Crystal record: Ag6PNbS8 (P-4m2)

Ag6PNbS8 was derived from Ag6TaNbS8 (P-4m2; itself a constructed crystal) by replacing Ta by P.

VASP relaxed the cell in HSE06, with PBE PAW potentials (P, S, Nb_sv, Ag), a 450 eV cutoff, Gaussian smearing of 0.02 eV, 25% exact exchange screened at 0.2 1/Å, and energies, forces and stresses corrected to twice the k-points along each axis by r2SCAN's change. A copy was also relaxed with r2SCAN (VASP) and the machine-learned potential MACE-MPA-0.

Computing times, on virtual CPUs of a shared Intel Xeon server
Method | k-points | One run
HSE06 (VASP) | 2×2×3 | 11 min on 16 CPUs
r2SCAN (VASP) | 3×3×5 | 5.6 min on 2 CPUs
LAK (VASP) | 3×3×5 | 7.3 min on 2 CPUs
DD-RSH-CAM (VASP) | 2×2×3 | 8 min on 16 CPUs
MACE-MPA-0 | n/a | under 1 s on 1 CPU
One run is the wall time to compute the 16-atom cell from scratch, at fixed geometry with those k-points, plus any analysis of its bands, orbitals and charges, which differs between methods. One run of DD-RSH-CAM (VASP) leaves out the run for its permittivity. Semilocal runs correct the energies, forces and stresses of HSE06 (VASP) for a coarse k-mesh, and a single run's time leaves them out.

The formation energy's elemental references include orthorhombic P and the S8 molecule. The HSE06 k-mesh is coarse, which can put its gap about 0.05 eV off.

The crystal is tetragonal (P-4m2). Its primitive cell in fractional coordinates:
a, b, c = 8.866, 8.866, 6.279 Å; α, β, γ = 90°, 90°, 90°
S 0 0.2119 0.2828
S 0.2119 0 0.7172
S 0 0.7881 0.2828
S 0.7881 0 0.7172
S 0.5 0.3088 0.3162
S 0.3088 0.5 0.6838
S 0.5 0.6912 0.3162
S 0.6912 0.5 0.6838
Nb 0 0 0.5
Ag 0 0 0
Ag 0.5 0.5 0
Ag 0.7611 0.2389 0.5
Ag 0.2389 0.2389 0.5
Ag 0.2389 0.7611 0.5
Ag 0.7611 0.7611 0.5
P 0.5 0.5 0.5

Property | HSE06 | r2SCAN | MACE-MPA-0
Band gap (eV) | 2.54 | 1.74 | n/a
Formation energy (eV/atom) | −0.405 | −0.365 | −0.294
Volume per atom (Å³) | 30.85 | 29.93 | 31.55
Bulk modulus (GPa) | n/a | n/a | 21

In HSE06 the gap is indirect. The hybrid DD-RSH-CAM in the program VASP disagrees on the band gap, giving 3.50 eV.

At 0 K, MACE-MPA-0 finds a vibration that is very soft or unstable.